Relaxed crystal structures

Sc2Ni3Si (R-3m), relaxed in r2SCAN:
{"group": "R-3m", "cell": {"a": 4.957, "c": 11.525}, "sites": [["Sc", "6c", 0, 0, 0.3752], ["Ni", "9d", 0.5, 0, 0.5], ["Si", "3a", 0, 0, 0]]}
